Relaxed point defects in SeTe3Zn4 (I-42m)

Each is one defect in a periodic cell, named by the atoms that it adds and removes. Nearby atoms may have rearranged, and its site needn't be the most stable one. Unless it was free, the lattice is the bulk crystal's, which may come from another functional.

One Se vacancy (Se5Te18Zn24, charge +2), relaxed in r2SCAN+rVV10:
47
Lattice="2.9864 -8.9593 -5.9655 2.9864 8.9593 -5.9655 8.9593 -2.9864 5.9655" pbc="T T T"
Te 6.021 -3.02 -8.922
Te 9.016 -0.055 -8.9
Te 5.921 3.033 -8.908
Zn 4.4 -4.37 -7.35
Zn 7.516 -1.543 -7.357
Zn 4.441 1.53 -7.358
Te 6.028 -5.942 -6.01
Se 8.939 -2.976 -5.958
Se 2.991 -2.945 -5.963
Te 6.001 0.011 -5.944
Te 11.926 0.009 -5.915
Te 5.97 5.931 -5.907
Zn 7.558 -4.389 -4.505
Zn 4.442 -1.554 -4.535
Zn 10.328 -1.581 -4.531
Zn 7.56 1.583 -4.525
Zn 4.377 4.332 -4.524
Zn 13.105 -4.803 -4.158
Zn 4.83 -7.126 -4.113
Te 8.973 -5.981 -2.988
Te 5.964 -2.994 -2.98
Te 8.951 -0.007 -2.995
Te 3.025 0.057 -3.012
Te 11.891 2.937 -3.019
Te 5.977 2.979 -2.982
Te 8.911 5.91 -3.024
Te 11.906 -2.938 -2.949
Zn 10.141 -10.14 -1.842
Zn 1.817 -1.819 -1.838
Zn 7.39 -1.423 -1.467
Zn 7.417 -7.366 -1.409
Zn 4.572 -4.544 -1.404
Zn 10.491 -4.545 -1.424
Zn 10.539 1.343 -1.438
Zn 4.615 1.396 -1.417
Zn 7.322 4.581 -1.423
Te 8.927 2.958 -0.082
Se 5.976 -5.976 -0.003
Te 8.933 -2.982 -0.018
Se 5.996 -0.022 0.002
Se 11.946 -0.037 -0.006
Zn 10.546 -7.364 1.385
Zn 7.406 -4.543 1.385
Zn 10.497 -1.455 1.383
Zn 4.565 -1.41 1.389
Zn 7.392 1.422 1.417
Te 9.031 0.042 2.951

One Se vacancy (Se5Te18Zn24, charge -2), relaxed in r2SCAN+rVV10:
47
Lattice="2.9864 -8.9593 -5.9655 2.9864 8.9593 -5.9655 8.9593 -2.9864 5.9655" pbc="T T T"
Te 5.857 -2.804 -9.157
Zn 4.42 -4.372 -7.556
Zn 7.504 -1.597 -7.49
Zn 4.406 1.589 -7.484
Te 6.025 -5.871 -6.026
Se 2.998 -3.005 -5.966
Se 8.985 -2.961 -6.011
Te 5.97 -0.001 -5.996
Zn 4.532 -7.971 -5.095
Zn 13.415 -3.947 -5.074
Zn 7.517 1.582 -4.555
Zn 4.351 4.487 -4.564
Zn 7.603 -4.385 -4.549
Zn 4.41 -1.566 -4.538
Zn 10.369 -1.507 -4.52
Te 3.085 -6.15 -3.158
Te 5.983 -8.955 -3.006
Te 8.965 -5.998 -2.965
Te 5.993 -3.002 -2.986
Te 11.9 -2.996 -3.003
Te 3.003 -0.007 -2.969
Te 8.936 0.038 -2.969
Te 5.936 3.023 -3.041
Te 8.996 5.953 -2.935
Zn 4.515 -4.645 -1.519
Zn 4.567 1.458 -1.459
Zn 10.539 1.5 -1.459
Zn 7.41 4.491 -1.45
Zn 7.416 -7.447 -1.407
Zn 10.526 -4.553 -1.411
Zn 7.384 -1.414 -1.411
Zn 10.546 -11.162 -0.828
Zn 1.427 -0.769 -0.846
Te 2.97 -2.99 -0.077
Te 9.023 -8.953 0.049
Se 5.993 -5.98 0.005
Te 8.953 -2.983 0.025
Se 5.935 -0.024 0.029
Se 11.93 0 -0.028
Te 8.891 2.901 0.067
Zn 7.428 -4.603 1.516
Zn 4.528 -1.519 1.465
Zn 10.522 -1.383 1.494
Zn 10.528 -7.364 1.568
Zn 7.405 1.268 1.559
Te 9.079 -5.797 3.178
Te 8.886 -0.206 3.188

One Se vacancy (Se5Te18Zn24, charge -1, atomic moments summing to 0.6 μB), relaxed in r2SCAN+rVV10:
47
Lattice="2.9864 -8.9593 -5.9655 2.9864 8.9593 -5.9655 8.9593 -2.9864 5.9655" pbc="T T T"
Te 5.865 -2.827 -9.129
Zn 4.398 -4.38 -7.528
Zn 7.496 -1.589 -7.472
Zn 4.394 1.595 -7.458
Te 5.96 -5.945 -6.022
Se 2.99 -2.998 -5.97
Se 8.943 -2.974 -5.997
Te 5.946 0 -5.981
Zn 4.359 -7.933 -5.012
Zn 13.557 -4.005 -4.956
Zn 7.547 -4.421 -4.557
Zn 7.511 1.583 -4.558
Zn 4.365 4.479 -4.552
Zn 4.385 -1.572 -4.518
Zn 10.354 -1.519 -4.53
Te 3.065 -6.135 -3.139
Te 5.953 -8.973 -3.047
Te 8.963 -5.994 -2.986
Te 5.989 -2.995 -2.989
Te 11.934 -2.983 -3.035
Te 8.94 0.039 -2.98
Te 5.946 3.024 -3.022
Te 2.965 -0.004 -2.932
Te 9.035 5.949 -2.886
Zn 7.399 -7.443 -1.455
Zn 4.53 -4.619 -1.518
Zn 4.569 1.445 -1.457
Zn 10.543 1.485 -1.466
Zn 10.542 -4.557 -1.446
Zn 7.396 -1.412 -1.418
Zn 7.396 4.512 -1.432
Zn 10.665 -11.071 -0.878
Zn 1.338 -0.893 -0.936
Te 9.022 -8.986 0.022
Se 5.995 -5.98 -0.002
Te 2.979 -2.955 -0.035
Te 8.977 -2.983 0.001
Se 5.971 -0.002 0.024
Se 11.932 0.008 -0.014
Te 8.951 2.964 0.05
Zn 10.528 -7.376 1.529
Zn 7.444 -4.592 1.497
Zn 4.595 -1.487 1.478
Zn 10.521 -1.38 1.49
Zn 7.435 1.317 1.538
Te 9.08 -5.83 3.153
Te 8.888 -0.183 3.167

One Se vacancy (Se5Te18Zn24, charge -3, atomic moments summing to 0.5 μB), loosely relaxed in r2SCAN+rVV10:
47
Lattice="2.9864 -8.9593 -5.9655 2.9864 8.9593 -5.9655 8.9593 -2.9864 5.9655" pbc="T T T"
Te 5.889 -2.845 -9.073
Zn 4.413 -4.414 -7.526
Zn 7.563 -1.582 -7.474
Zn 4.418 1.625 -7.448
Te 5.98 -5.934 -5.987
Se 2.988 -3.024 -5.96
Se 8.991 -2.963 -5.977
Te 5.989 0.002 -5.998
Zn 4.265 -8.068 -5.017
Zn 13.493 -4.012 -4.758
Zn 7.568 -4.419 -4.573
Zn 4.42 -1.582 -4.562
Zn 4.411 4.536 -4.58
Zn 10.418 -1.493 -4.532
Zn 7.523 1.597 -4.549
Te 3.075 -6.124 -3.122
Te 5.982 -8.937 -3.013
Te 8.964 -6.004 -2.972
Te 5.988 -3.006 -2.99
Te 3.04 0.037 -3.047
Te 8.955 0.05 -2.976
Te 5.965 3.063 -3.026
Te 11.854 -2.97 -2.895
Zn 4.457 -4.588 -1.486
Zn 4.559 1.48 -1.462
Zn 10.538 1.547 -1.456
Zn 7.445 -7.486 -1.386
Zn 10.488 -4.568 -1.368
Zn 7.388 -1.406 -1.428
Zn 7.46 4.547 -1.446
Zn 1.247 -0.576 -1.094
Zn 10.834 6.314 -0.76
Te 2.916 -2.878 -0.123
Te 9.086 -9.064 -0.037
Se 5.971 -5.976 -0.026
Te 8.925 -2.974 0.038
Se 5.932 -0.016 0.001
Se 11.951 0.058 -0.027
Te 8.906 2.948 0.078
Zn 10.469 -7.44 1.513
Zn 7.368 -4.601 1.501
Zn 4.524 -1.511 1.457
Zn 10.519 -1.329 1.455
Zn 7.427 1.303 1.492
Te 6.051 -2.961 3.042
Te 9.061 -5.845 3.069
Te 8.894 -0.144 3.106

One Te vacancy (Se6Te17Zn24, charge +2), relaxed in r2SCAN+rVV10:
47
Lattice="2.9864 -8.9593 -5.9655 2.9864 8.9593 -5.9655 8.9593 -2.9864 5.9655" pbc="T T T"
Te 5.933 -2.985 -8.936
Zn 7.902 -1.927 -7.714
Zn 4.053 1.924 -7.713
Zn 4.413 -4.469 -7.398
Te 5.972 -6.006 -5.974
Te 11.965 -0.037 -5.965
Se 8.981 -3.046 -5.918
Zn 4.387 -7.57 -4.564
Zn 13.529 -4.38 -4.567
Zn 10.411 -1.575 -4.554
Zn 4.415 4.471 -4.565
Zn 7.52 -4.481 -4.533
Zn 4.032 -1.944 -4.222
Zn 7.898 1.937 -4.229
Te 5.972 -8.913 -2.958
Te 3.037 -5.976 -2.97
Te 8.961 -5.99 -2.982
Te 6.016 -2.978 -3.001
Te 11.944 -3.023 -2.969
Te 2.995 0.042 -3.017
Te 8.973 -0.027 -2.999
Te 5.924 2.995 -3.002
Te 8.95 5.971 -2.98
Zn 10.539 -10.542 -1.452
Zn 1.434 -1.408 -1.456
Zn 7.46 -7.414 -1.405
Zn 4.56 -4.506 -1.413
Zn 10.465 -4.545 -1.431
Zn 7.37 -1.372 -1.419
Zn 4.574 1.395 -1.416
Zn 10.509 1.466 -1.434
Zn 7.413 4.523 -1.433
Se 11.895 -6.027 -0.057
Se 6.036 -5.922 -0.041
Te 8.951 -2.953 -0.031
Te 3.001 -2.947 -0.005
Se 5.972 0.008 0.016
Se 11.908 0.047 0.036
Te 8.959 2.991 0.014
Zn 10.505 -7.429 1.436
Zn 7.433 -4.497 1.438
Zn 10.47 -1.414 1.418
Zn 7.396 1.422 1.438
Zn 4.56 -1.398 1.453
Te 8.971 -5.965 2.972
Te 8.946 -0.004 2.977
Se 8.966 -2.997 5.943

One Te vacancy (Se6Te17Zn24, charge -3, atomic moments summing to 0.5 μB), loosely relaxed in r2SCAN+rVV10:
47
Lattice="2.9864 -8.9593 -5.9655 2.9864 8.9593 -5.9655 8.9593 -2.9864 5.9655" pbc="T T T"
Te 5.984 -2.926 -8.95
Zn 4.913 2.282 -7.607
Zn 4.427 -4.348 -7.389
Zn 7.556 -1.441 -7.406
Se 3.019 -8.881 -5.952
Te 5.997 -5.945 -5.982
Se 8.964 -2.943 -5.979
Te 5.939 0.049 -5.978
Se 8.957 2.941 -5.94
Se 2.983 3.013 -5.932
Zn 4.459 -1.623 -4.562
Zn 7.505 -4.343 -4.535
Zn 13.523 -4.288 -4.542
Zn 10.442 -1.589 -4.51
Zn 7.583 1.487 -4.524
Zn 4.402 4.471 -4.542
Zn 3.984 -6.606 -4.171
Te 5.799 -8.771 -3.099
Te 8.997 -5.908 -2.984
Te 2.968 -0.045 -2.982
Te 5.983 2.98 -2.998
Te 5.806 -3.178 -2.915
Te 12.128 -2.79 -2.904
Te 8.939 -0.083 -2.919
Zn 4.04 -5.354 -1.71
Zn 7.349 -7.393 -1.478
Zn 10.692 -4.495 -1.458
Zn 7.29 -1.558 -1.458
Zn 4.535 1.417 -1.452
Zn 10.488 -10.589 -1.429
Zn 1.34 -1.47 -1.384
Zn 10.544 1.426 -1.433
Zn 7.388 4.567 -1.444
Te 8.918 -8.97 -0.057
Te 3.02 -3.057 -0.082
Se 11.925 -6.024 0.034
Te 8.974 -3.027 0.007
Se 5.953 -0.02 0.006
Te 8.969 3.02 0.008
Zn 4.407 -1.4 1.424
Zn 10.528 -1.402 1.445
Zn 7.385 1.428 1.437
Zn 7.478 -4.711 1.462
Zn 10.931 -8.178 1.645
Te 9.136 -6.181 2.93
Te 5.967 -3.017 2.914
Te 8.943 0.006 3.002

One Zn vacancy (Se6Te18Zn23, charge -2), loosely relaxed in r2SCAN+rVV10:
47
Lattice="2.9864 -8.9593 -5.9655 2.9864 8.9593 -5.9655 8.9593 -2.9864 5.9655" pbc="T T T"
Te 5.973 -2.969 -8.942
Zn 7.642 -1.517 -7.474
Zn 4.458 1.656 -7.454
Zn 4.511 -4.45 -7.344
Se 2.995 -3.004 -5.963
Se 8.984 -2.977 -5.973
Te 5.981 -0.003 -5.992
Se 3.042 -8.919 -5.916
Te 5.913 -6.038 -5.854
Zn 7.509 -4.425 -4.615
Zn 13.562 -4.368 -4.601
Zn 7.536 1.572 -4.554
Zn 4.412 -1.561 -4.54
Zn 10.425 -1.574 -4.537
Zn 4.398 4.439 -4.529
Te 5.864 -8.851 -3.09
Te 3.086 -6.095 -3.081
Te 8.944 -5.968 -2.982
Te 5.976 -2.994 -2.984
Te 11.971 -2.992 -2.976
Te 2.987 -0.007 -2.971
Te 8.964 -0.011 -2.995
Te 5.962 2.984 -2.986
Zn 7.353 -7.491 -1.487
Zn 4.451 -4.592 -1.496
Zn 7.403 4.56 -1.451
Zn 10.574 -10.611 -1.39
Zn 10.546 -4.573 -1.448
Zn 1.341 -1.386 -1.403
Zn 7.375 -1.413 -1.436
Zn 10.529 1.427 -1.445
Zn 4.488 1.495 -1.377
Te 8.986 -8.962 -0.009
Se 5.965 -5.978 -0.034
Te 2.983 -2.971 -0.011
Te 8.967 -2.988 -0.011
Se 5.957 0.002 0.005
Se 11.938 0.002 0.004
Te 8.954 2.978 0.002
Zn 7.38 -4.575 1.42
Zn 10.595 -7.464 1.506
Zn 4.486 -1.363 1.507
Zn 10.519 -1.419 1.456
Zn 7.384 1.408 1.453
Te 8.968 -5.985 2.961
Te 5.981 -2.984 2.96
Te 8.966 0.003 3.01

One Zn vacancy (Se6Te18Zn23, charge -1, atomic moments summing to 0.7 μB), relaxed in r2SCAN+rVV10:
47
Lattice="2.9864 -8.9593 -5.9655 2.9864 8.9593 -5.9655 8.9593 -2.9864 5.9655" pbc="T T T"
Te 5.965 -2.981 -8.945
Zn 7.579 -1.515 -7.457
Zn 4.442 1.623 -7.441
Zn 4.517 -4.468 -7.344
Se 3.009 -3.008 -5.965
Se 8.977 -2.962 -5.99
Te 5.968 0.002 -5.964
Se 3.04 -8.919 -5.909
Te 5.907 -6.052 -5.822
Zn 7.511 -4.414 -4.629
Zn 13.556 -4.377 -4.609
Zn 4.406 -1.568 -4.523
Zn 10.411 -1.576 -4.535
Zn 7.538 1.569 -4.535
Zn 4.398 4.425 -4.525
Te 5.877 -8.857 -3.054
Te 3.086 -6.084 -3.046
Te 8.955 -5.953 -2.99
Te 5.988 -2.991 -2.98
Te 11.968 -3.001 -2.982
Te 2.987 -0.001 -2.964
Te 8.966 -0.013 -2.988
Te 5.961 2.984 -2.98
Zn 7.374 -7.443 -1.484
Zn 4.509 -4.588 -1.481
Zn 7.4 4.558 -1.453
Zn 10.585 -10.615 -1.412
Zn 10.547 -4.569 -1.443
Zn 1.343 -1.376 -1.411
Zn 7.383 -1.413 -1.432
Zn 10.527 1.424 -1.442
Zn 4.482 1.506 -1.379
Te 8.978 -8.978 -0.022
Se 5.975 -5.982 -0.01
Te 2.964 -2.994 -0.031
Te 8.971 -2.985 -0.004
Se 5.958 0.014 0
Se 11.944 0.003 -0.003
Te 8.953 2.98 0
Zn 10.586 -7.457 1.446
Zn 7.392 -4.565 1.417
Zn 4.474 -1.372 1.423
Zn 7.39 1.412 1.449
Zn 10.529 -1.417 1.453
Te 8.982 -5.997 2.967
Te 5.957 -2.964 2.953
Te 8.971 0.002 3.008

One interstitial Se atom (Se7Te18Zn24, charge -2), relaxed in r2SCAN+rVV10:
49
Lattice="2.9864 -8.9593 -5.9655 2.9864 8.9593 -5.9655 8.9593 -2.9864 5.9655" pbc="T T T"
Te 5.957 -3.013 -8.954
Te 8.925 -0.007 -8.887
Zn 7.472 -1.587 -7.399
Zn 4.423 1.622 -7.436
Zn 4.493 -4.374 -7.229
Se 8.927 -2.995 -6.026
Te 5.869 -0.036 -6.039
Se 3.054 -8.952 -5.91
Te 6.071 -5.923 -5.884
Se 3.037 -2.995 -5.865
Se 3.212 3.006 -5.923
Zn 7.426 1.578 -4.715
Zn 10.372 -1.59 -4.639
Zn 4.477 -7.508 -4.534
Zn 7.646 -4.403 -4.457
Zn 4.394 -1.525 -4.458
Zn 4.515 4.396 -4.484
Zn 13.53 -4.278 -4.438
Te 8.896 0.024 -3.345
Te 9.046 -6.087 -3.049
Te 3.026 -5.96 -3.021
Te 6.029 -2.946 -2.983
Te 2.892 0.033 -3.024
Te 6.041 2.97 -2.951
Te 11.875 -2.927 -2.932
Te 11.89 2.891 -2.879
Zn 7.417 -7.375 -1.455
Zn 10.59 -4.722 -1.457
Zn 4.568 -4.493 -1.488
Zn 4.445 1.455 -1.491
Zn 7.436 4.673 -1.506
Zn 10.561 -10.548 -1.368
Zn 1.408 -1.438 -1.442
Zn 7.485 -1.378 -1.418
Zn 10.364 1.332 -1.367
Se 5.916 -5.974 -0.08
Se 5.702 0.012 -0.062
Te 8.975 -8.952 -0.011
Te 8.952 -3.386 -0.032
Te 2.991 -2.983 -0.006
Se 8.93 -0.072 -0.017
Te 8.986 3.317 0.014
Zn 7.508 1.327 1.329
Zn 4.471 -1.381 1.425
Zn 10.395 -1.392 1.365
Zn 10.496 -7.377 1.47
Zn 7.36 -4.707 1.468
Te 6.031 -2.916 2.899
Te 9.04 0.038 3.305

One interstitial Se atom (Se7Te18Zn24, charge -1, atomic moments summing to 0.7 μB), relaxed in r2SCAN+rVV10:
49
Lattice="2.9864 -8.9593 -5.9655 2.9864 8.9593 -5.9655 8.9593 -2.9864 5.9655" pbc="T T T"
Te 5.987 -2.979 -8.975
Te 8.924 0.005 -8.909
Zn 4.472 -4.372 -7.361
Zn 7.494 -1.561 -7.39
Zn 4.485 1.607 -7.402
Se 3.051 -8.921 -5.954
Se 8.939 -2.953 -5.984
Te 5.931 -0.032 -5.967
Se 8.9 2.945 -6.009
Te 6.014 -5.914 -5.942
Se 3.036 -3.026 -5.918
Se 3.219 2.992 -5.915
Zn 10.413 -1.608 -4.56
Zn 7.462 1.57 -4.582
Zn 4.465 -7.497 -4.544
Zn 7.596 -4.388 -4.501
Zn 13.556 -4.247 -4.454
Zn 4.382 -1.556 -4.48
Zn 4.525 4.405 -4.484
Te 8.978 0.022 -3.164
Te 8.988 -6.059 -3.059
Te 3.021 -5.958 -3.021
Te 6.009 -2.96 -2.982
Te 2.904 0.024 -3.034
Te 11.928 -2.94 -2.895
Te 11.914 2.915 -2.896
Te 6.029 2.99 -2.918
Zn 10.589 -4.733 -1.483
Zn 4.57 -4.526 -1.468
Zn 4.432 1.461 -1.497
Zn 7.416 4.695 -1.48
Zn 10.524 -10.569 -1.423
Zn 7.41 -7.393 -1.448
Zn 7.427 -1.457 -1.351
Zn 1.415 -1.429 -1.446
Zn 10.479 1.421 -1.267
Se 5.69 0.001 -0.075
Te 8.973 -8.967 -0.006
Te 8.946 -3.39 -0.043
Te 2.99 -2.989 -0.02
Se 8.92 -0.048 -0.004
Te 8.987 3.332 0.025
Zn 10.448 -1.486 1.289
Zn 7.396 1.411 1.259
Zn 4.457 -1.391 1.424
Zn 10.501 -7.378 1.458
Zn 7.347 -4.719 1.472
Te 6.001 -2.94 2.884
Te 8.97 0.025 3.147

One interstitial Te atom (Se6Te19Zn24, charge -2), loosely relaxed in r2SCAN+rVV10:
49
Lattice="2.9864 -8.9593 -5.9655 2.9864 8.9593 -5.9655 8.9593 -2.9864 5.9655" pbc="T T T"
Te 8.947 -0.031 -8.869
Te 5.989 2.912 -8.941
Te 5.981 -2.523 -8.247
Zn 4.739 1.017 -7.576
Zn 4.505 -4.335 -7.311
Zn 7.755 -1.416 -6.936
Te 5.978 -6.042 -5.909
Te 11.946 -0.018 -5.93
Se 8.938 2.995 -5.915
Se 9.03 -2.921 -5.675
Te 6.157 0.102 -5.631
Zn 13.165 -4.495 -5.069
Zn 4.424 3.982 -5.076
Zn 4.392 -7.619 -4.51
Zn 7.536 -4.467 -4.478
Zn 4.406 -1.569 -4.528
Zn 10.482 -1.504 -4.312
Zn 7.55 1.809 -4.253
Te 12 -3.206 -3.127
Te 5.978 -3.01 -2.976
Te 2.96 -0.041 -2.952
Te 11.861 2.954 -2.965
Te 5.717 3.174 -3.038
Te 8.947 -6.025 -2.916
Te 8.958 0.049 -2.889
Zn 7.011 4.903 -1.583
Zn 10.569 -10.435 -1.517
Zn 4.531 1.432 -1.458
Zn 7.371 -7.41 -1.374
Zn 4.564 -4.574 -1.446
Zn 10.546 -4.581 -1.421
Zn 1.357 -1.468 -1.437
Zn 7.382 -1.424 -1.414
Zn 10.561 1.302 -1.283
Se 12.109 -0.68 -0.388
Te 8.334 3.079 -0.446
Te 2.997 -3.018 -0.051
Te 8.956 -2.996 -0.001
Se 5.915 -0.016 -0.015
Se 11.881 -6.005 0.1
Te 11.167 2.14 1.012
Zn 7.386 -4.537 1.44
Zn 4.498 -1.416 1.417
Zn 10.603 -1.431 1.388
Zn 7.371 1.485 1.36
Zn 10.473 -7.406 1.515
Te 9.014 0.078 2.941
Te 5.942 -2.932 2.958
Se 8.912 -2.96 5.901

One interstitial Te atom (Se6Te19Zn24, charge -1, atomic moments summing to 0.6 μB), loosely relaxed in r2SCAN+rVV10:
49
Lattice="2.9864 -8.9593 -5.9655 2.9864 8.9593 -5.9655 8.9593 -2.9864 5.9655" pbc="T T T"
Te 5.987 2.929 -8.951
Te 8.942 -0.064 -8.933
Te 5.641 -2.496 -7.975
Zn 4.629 1.175 -7.553
Zn 4.321 -4.527 -7.169
Zn 7.754 -1.458 -7.094
Te 11.926 -0.032 -5.952
Te 5.995 -6.092 -5.917
Se 8.963 2.972 -5.949
Se 9.036 -2.961 -5.799
Te 6.115 0.083 -5.721
Zn 13.204 -4.368 -5.035
Zn 4.562 4.084 -5.046
Zn 4.398 -1.603 -4.552
Te 2.408 5.317 -4.649
Zn 4.377 -7.614 -4.511
Zn 7.553 -4.465 -4.547
Zn 10.418 -1.506 -4.378
Zn 7.587 1.722 -4.326
Te 11.952 -3.137 -3.102
Te 8.927 -6.026 -2.95
Te 6.014 -3.016 -3.036
Te 2.975 -0.045 -2.989
Te 5.785 3.102 -3.049
Te 8.999 0.066 -2.884
Te 11.837 2.966 -2.886
Zn 7.118 4.793 -1.63
Zn 10.538 -10.438 -1.529
Zn 4.63 -4.591 -1.501
Zn 7.408 -1.432 -1.465
Zn 4.542 1.392 -1.485
Zn 7.371 -7.443 -1.413
Zn 10.534 -4.615 -1.435
Zn 1.393 -1.445 -1.443
Zn 10.538 1.412 -1.156
Se 12.063 -0.473 -0.307
Te 8.471 3.054 -0.342
Te 3.076 -3.004 -0.123
Te 8.962 -3.011 -0.016
Se 5.952 -0.024 -0.044
Se 11.782 -6.039 0.163
Zn 7.399 -4.566 1.432
Zn 4.542 -1.426 1.387
Zn 10.586 -1.447 1.392
Zn 7.35 1.455 1.382
Zn 10.382 -7.436 1.572
Te 5.964 -2.951 2.932
Te 8.992 0.045 2.916
Se 8.932 -2.925 5.867

One interstitial Zn atom (Se6Te18Zn25, charge +2), relaxed in r2SCAN+rVV10:
49
Lattice="2.9864 -8.9593 -5.9655 2.9864 8.9593 -5.9655 8.9593 -2.9864 5.9655" pbc="T T T"
Te 5.991 -2.954 -8.918
Zn 4.512 1.445 -7.535
Zn 4.382 -4.416 -7.329
Zn 7.639 -1.447 -7.28
Te 5.967 -5.98 -5.977
Se 8.946 -3.003 -5.951
Se 8.955 2.962 -5.989
Te 5.942 -0.009 -5.936
Zn 10.382 -1.557 -4.554
Zn 7.555 1.568 -4.56
Zn 4.393 -7.52 -4.532
Zn 7.502 -4.42 -4.522
Zn 13.501 -4.341 -4.536
Zn 4.381 -1.601 -4.517
Zn 4.51 4.409 -4.544
Te 5.96 -8.969 -3.017
Te 2.986 -5.957 -3
Te 8.947 -5.969 -2.995
Te 5.95 -3.007 -2.996
Te 11.894 -3.006 -2.994
Te 2.984 -0.019 -2.977
Te 8.929 -0.034 -3.019
Te 5.965 2.936 -2.984
Zn 10.533 1.394 -1.594
Zn 7.25 4.68 -1.584
Zn 7.374 -7.395 -1.481
Zn 7.357 -1.434 -1.475
Zn 4.566 -4.573 -1.441
Zn 10.495 -4.572 -1.426
Zn 1.423 -1.441 -1.448
Zn 4.526 1.401 -1.422
Zn 10.394 -10.663 -1.307
Te 8.953 2.981 -0.061
Te 8.938 -8.947 -0.021
Se 11.923 -5.969 -0.005
Te 3.001 -2.989 -0.027
Te 8.916 -2.997 -0.041
Se 0.019 -0.017 -0.001
Se 5.958 -0.022 -0.029
Se 11.922 -0.011 -0.006
Zn 10.521 -7.403 1.411
Zn 7.391 -4.592 1.396
Zn 10.488 -1.549 1.429
Zn 4.545 -1.421 1.413
Zn 7.296 1.412 1.414
Zn 10.49 1.428 1.464
Te 8.976 -5.965 2.946
Te 5.978 -3.005 2.937
Te 8.889 -0.042 3.002

Se in place of one Zn atom (Se7Te18Zn23, charge +2), loosely relaxed in r2SCAN+rVV10:
48
Lattice="2.9864 -8.9593 -5.9655 2.9864 8.9593 -5.9655 8.9593 -2.9864 5.9655" pbc="T T T"
Te 5.99 -3.016 -8.958
Te 9.064 -0.047 -8.867
Zn 4.343 -4.361 -7.432
Zn 7.463 -1.596 -7.357
Zn 4.382 1.514 -7.37
Te 6.078 -5.857 -6.023
Se 8.973 -2.964 -5.984
Te 5.976 0.012 -5.955
Te 11.947 -0.024 -5.98
Te 5.947 5.953 -5.965
Se 8.963 2.975 -5.935
Se 4.407 -7.533 -4.525
Zn 13.434 -4.49 -4.494
Zn 7.616 -4.322 -4.45
Zn 4.403 -1.555 -4.53
Zn 10.366 -1.551 -4.513
Zn 7.536 1.557 -4.503
Zn 4.401 4.361 -4.536
Te 8.996 -5.958 -2.986
Te 5.978 -2.955 -2.983
Te 11.95 -2.973 -3
Te 2.979 0.003 -2.989
Te 8.958 -0.002 -2.979
Te 5.958 2.981 -2.97
Te 11.93 2.952 -2.997
Te 8.923 5.963 -2.995
Te 2.955 -5.845 -2.908
Zn 10.486 -10.504 -1.509
Zn 1.453 -1.478 -1.507
Zn 4.589 1.352 -1.467
Zn 7.466 -7.302 -1.386
Zn 4.663 -4.488 -1.365
Zn 10.532 -4.513 -1.434
Zn 7.417 -1.418 -1.432
Zn 10.518 1.398 -1.435
Zn 7.383 4.543 -1.434
Se 11.806 5.812 -0.122
Se 11.948 -5.943 -0.009
Te 8.965 -2.978 0.001
Se 5.989 -0.003 -0.003
Se 11.95 -0.009 -0.018
Te 8.942 2.961 -0.028
Zn 10.489 -7.347 1.339
Zn 4.589 -1.458 1.346
Zn 7.404 -4.529 1.427
Zn 10.527 -1.416 1.422
Zn 7.396 1.418 1.432
Te 8.969 0 2.974

Te in place of one Zn atom (Se6Te19Zn23, charge +2), relaxed in r2SCAN+rVV10:
48
Lattice="2.9864 -8.9593 -5.9655 2.9864 8.9593 -5.9655 8.9593 -2.9864 5.9655" pbc="T T T"
Te 5.997 -2.995 -8.972
Te 9.136 -0.071 -8.785
Te 5.906 3.167 -8.803
Zn 4.348 -4.333 -7.446
Zn 4.364 1.508 -7.36
Zn 7.469 -1.599 -7.344
Te 6.16 -5.785 -6.074
Se 8.988 -2.961 -5.979
Se 2.999 -2.949 -5.964
Te 5.977 0.015 -5.957
Te 11.978 -0.036 -5.964
Te 5.924 5.981 -5.958
Se 8.96 2.989 -5.934
Te 4.396 -7.555 -4.565
Zn 13.407 -4.512 -4.505
Zn 4.406 -1.536 -4.521
Zn 10.375 -1.55 -4.511
Zn 7.548 1.554 -4.515
Zn 4.4 4.361 -4.536
Zn 7.646 -4.297 -4.424
Te 8.999 -5.962 -2.974
Te 11.952 -2.98 -3.001
Te 5.977 -2.948 -2.976
Te 2.973 0.008 -2.982
Te 8.956 -0.009 -2.983
Te 11.912 2.934 -3.025
Te 5.973 2.978 -2.994
Te 8.909 5.939 -3.02
Zn 1.433 -1.505 -1.553
Zn 10.454 -10.52 -1.548
Zn 4.616 1.347 -1.49
Zn 10.535 -4.514 -1.429
Zn 7.416 -1.415 -1.423
Zn 10.515 1.392 -1.438
Zn 7.379 4.533 -1.436
Zn 7.505 -7.28 -1.329
Zn 4.662 -4.447 -1.332
Se 11.71 5.719 -0.224
Te 8.967 -2.977 0.003
Se 5.979 -0.008 0.007
Se 11.939 -0.011 -0.007
Te 8.918 2.935 -0.032
Zn 10.496 -7.341 1.342
Zn 7.408 -4.53 1.423
Zn 4.583 -1.463 1.356
Zn 10.519 -1.413 1.433
Zn 7.389 1.405 1.442
Te 8.969 0.001 2.987
